Relaxed crystal structures

CaAg2Te2 (P-3m1), relaxed in r2SCAN+rVV10:
{"group": "P-3m1", "cell": {"a": 4.551, "c": 7.538}, "sites": [["Ca", "1a", 0, 0, 0], ["Ag", "2d", "1/3", "2/3", 0.392], ["Te", "2d", "1/3", "2/3", 0.7676]]}

Ba2CaBi2 (Cmc21), relaxed in r2SCAN+rVV10:
{"group": "Cmc2_1", "cell": {"a": 5.169, "b": 19.292, "c": 8.694}, "sites": [["Ba", "4a", 0, 0.2982, 0.6], ["Ba", "4a", 0, 0.4639, 0.2662], ["Ca", "4a", 0, 0.096, 0.4183], ["Bi", "4a", 0, 0.062, 0.0565], ["Bi", "4a", 0, 0.3238, 0.009]]}

Ba2CaBi2 (I-42d), relaxed in r2SCAN+rVV10:
{"group": "I-42d", "cell": {"a": 10.257, "c": 31.519}, "sites": [["Ca", "16e", 0.073, 0.8094, 0.8883], ["Ba", "16e", 0.0786, 0.8328, 0.2338], ["Ba", "16e", 0.0773, 0.8222, 0.566], ["Bi", "8c", 0, 0, 0.3358], ["Bi", "8d", 0.893, 0.25, 0.125], ["Bi", "16e", 0.8567, 0.2548, 0.4575]]}

Tl2CaTe2 (R-3m), relaxed in r2SCAN+rVV10:
{"group": "R-3m", "cell": {"a": 4.59, "c": 28.043}, "sites": [["Ca", "3a", 0, 0, 0], ["Tl", "6c", 0, 0, 0.2056], ["Te", "6c", 0, 0, 0.3972]]}

Ba2CaBi2 (Pnma), relaxed in r2SCAN+rVV10:
{"group": "Pnma", "cell": {"a": 8.401, "b": 5.231, "c": 19.477}, "sites": [["Ba", "4c", 0.7559, 0.75, 0.0505], ["Ba", "4c", 0.4412, 0.75, 0.2193], ["Ca", "4c", 0.0986, 0.25, 0.1505], ["Bi", "4c", 0.7264, 0.25, 0.1876], ["Bi", "4c", 0.1963, 0.75, 0.0737]]}

Ba2CaBi2 (Pnma), relaxed in r2SCAN+rVV10:
{"group": "Pnma", "cell": {"a": 8.664, "b": 5.503, "c": 16.715}, "sites": [["Ba", "4c", 0.6845, 0.75, 0.0154], ["Ba", "4c", 0.3525, 0.75, 0.2313], ["Ca", "4c", 0.9664, 0.25, 0.1218], ["Bi", "4c", 0.6019, 0.25, 0.1664], ["Bi", "4c", 0.1075, 0.75, 0.0758]]}

K2CaBi2 (P4/mbm), relaxed in r2SCAN+rVV10:
{"group": "P4/mbm", "cell": {"a": 8.268, "c": 5.65}, "sites": [["Ca", "2a", 0, 0, 0], ["K", "4h", 0.1579, 0.6579, 0.5], ["Bi", "4g", 0.3668, 0.8668, 0]]}

Ba2CaSb2 (Pnma), relaxed in r2SCAN+rVV10:
{"group": "Pnma", "cell": {"a": 8.549, "b": 5.422, "c": 16.447}, "sites": [["Ba", "4c", 0.6844, 0.75, 0.0139], ["Ba", "4c", 0.3516, 0.75, 0.2313], ["Ca", "4c", 0.9636, 0.25, 0.1206], ["Sb", "4c", 0.6017, 0.25, 0.1659], ["Sb", "4c", 0.1045, 0.75, 0.0766]]}
